Relaxed point defects in YPd (Cmcm)

Each is one defect in a periodic cell, named by the atoms that it adds and removes. Nearby atoms may have rearranged, and its site needn't be the most stable one. Unless it was free, the lattice is the bulk crystal's, which may come from another functional.

One interstitial H atom (HPd4Y4), relaxed in LDA with the lattice free:
9
Lattice="-1.8105 5.25 -0.0001 -1.8072 -5.249 -4.4137 -1.8073 -5.2489 4.4139" pbc="T T T"
Y -1.885 -3.61 -3.409
Pd -3.699 -4.279 -1.24
Pd -1.891 0.97 -1.164
Y -3.702 -1.339 -1.022
Pd -3.945 -5.955 1.005
Y -1.899 -3.635 1.005
H -3.691 -2.295 1.005
Pd -1.635 -0.751 1.005
Y -3.702 -1.339 3.032
